Relaxed structures: P42/nmc ZrO2(101) on P63/mmc MoS2(0001)

3 cells of ZrO2(101) on 8 of MoS2(0001), with [10-1] along [11-20]; the film is strained by +1.9% and +0.4% in the plane and −1.0% along its normal. The learned potential PET-MAD placed the film on the substrate, for up to three pairs of terminations. DFT then relaxed up to 6 Å on each side of the interface, with the rest of the substrate held and the rest of the film rigid, and the same atoms of each slab alone.

The strained slab of P42/nmc ZrO2(101) alone (84 O and 42 Zr atoms), relaxed in r2SCAN+rVV10:
126
Lattice="6.3495 0 0 0 10.9977 0 0 0 33.6" pbc="T T F"
O 2.641 2.764 7.175
O 2.641 6.43 7.175
O 2.641 10.096 7.175
O 6.19 0.659 7.47
O 6.19 4.325 7.47
O 6.19 7.991 7.47
Zr 0.82 2.523 8.03
Zr 0.82 6.189 8.03
Zr 0.82 9.855 8.03
Zr 3.93 0.504 8.156
Zr 3.93 4.17 8.156
Zr 3.93 7.836 8.156
O 4.737 2.421 8.71
O 4.737 6.087 8.71
O 4.737 9.753 8.71
O 2.056 0.824 8.971
O 2.056 4.49 8.971
O 2.056 8.156 8.971
O 0.595 2.616 10.082
O 0.595 6.282 10.081
O 0.595 9.948 10.082
O 4.205 0.603 10.384
O 4.205 4.269 10.384
O 4.205 7.935 10.384
Zr 5.075 2.423 10.943
Zr 5.075 6.088 10.943
Zr 5.075 9.754 10.943
Zr 1.889 0.638 11.005
Zr 1.889 4.304 11.005
Zr 1.889 7.97 11.005
O 2.737 2.484 11.556
O 2.737 6.15 11.556
O 2.737 9.816 11.556
O 0.008 0.739 11.848
O 0.008 4.404 11.847
O 0.008 8.07 11.847
O 4.902 2.517 13.011
O 4.902 6.183 13.011
O 4.902 9.849 13.011
O 2.182 0.676 13.324
O 2.182 4.342 13.324
O 2.182 8.008 13.324
Zr 6.202 0.679 13.912
Zr 3.027 2.51 13.878
Zr 6.202 4.345 13.912
Zr 3.027 6.176 13.878
Zr 6.202 8.011 13.912
Zr 3.027 9.842 13.878
O 0.687 2.514 14.476
O 0.687 6.18 14.476
O 0.687 9.845 14.476
O 4.324 0.677 14.778
O 4.324 4.343 14.778
O 4.324 8.009 14.778
O 2.848 2.517 15.939
O 2.848 6.183 15.939
O 2.848 9.849 15.939
O 0.128 0.676 16.252
O 0.128 4.342 16.252
O 0.128 8.008 16.252
Zr 4.149 0.679 16.84
Zr 0.974 2.51 16.806
Zr 4.149 4.345 16.84
Zr 0.974 6.176 16.806
Zr 4.149 8.011 16.84
Zr 0.974 9.842 16.806
O 4.983 2.514 17.405
O 4.983 6.18 17.405
O 4.983 9.845 17.405
O 2.271 0.677 17.706
O 2.271 4.343 17.706
O 2.271 8.009 17.706
O 0.795 2.517 18.867
O 0.795 6.183 18.867
O 0.795 9.849 18.867
O 4.425 0.676 19.181
O 4.425 4.342 19.181
O 4.425 8.008 19.181
Zr 5.27 2.51 19.735
Zr 5.27 6.176 19.735
Zr 5.27 9.842 19.735
Zr 2.095 0.679 19.769
Zr 2.095 4.345 19.769
Zr 2.095 8.011 19.769
O 2.929 2.514 20.333
O 2.929 6.18 20.333
O 2.929 9.845 20.333
O 0.218 0.677 20.635
O 0.218 4.343 20.635
O 0.218 8.009 20.635
O 5.115 2.508 21.797
O 5.115 6.174 21.797
O 5.115 9.84 21.797
O 2.38 0.68 22.091
O 2.38 4.346 22.091
O 2.38 8.012 22.091
Zr 3.234 2.514 22.632
Zr 3.234 6.18 22.632
Zr 3.234 9.846 22.632
Zr 0.029 0.682 22.709
Zr 0.029 4.348 22.709
Zr 0.029 8.014 22.709
O 0.9 2.515 23.272
O 0.9 6.181 23.272
O 0.9 9.847 23.272
O 4.506 0.672 23.557
O 4.506 4.338 23.557
O 4.506 8.004 23.557
O 3.067 2.501 24.674
O 3.067 6.167 24.674
O 3.067 9.833 24.674
O 0.379 0.683 24.928
O 0.379 4.349 24.928
O 0.379 8.015 24.928
Zr 1.195 2.523 25.481
Zr 1.195 6.189 25.481
Zr 1.195 9.855 25.481
Zr 4.277 0.674 25.625
Zr 4.277 4.34 25.625
Zr 4.277 8.006 25.625
O 5.253 2.511 26.184
O 5.253 6.177 26.184
O 5.253 9.843 26.184
O 2.429 0.661 26.445
O 2.429 4.327 26.445
O 2.429 7.992 26.445
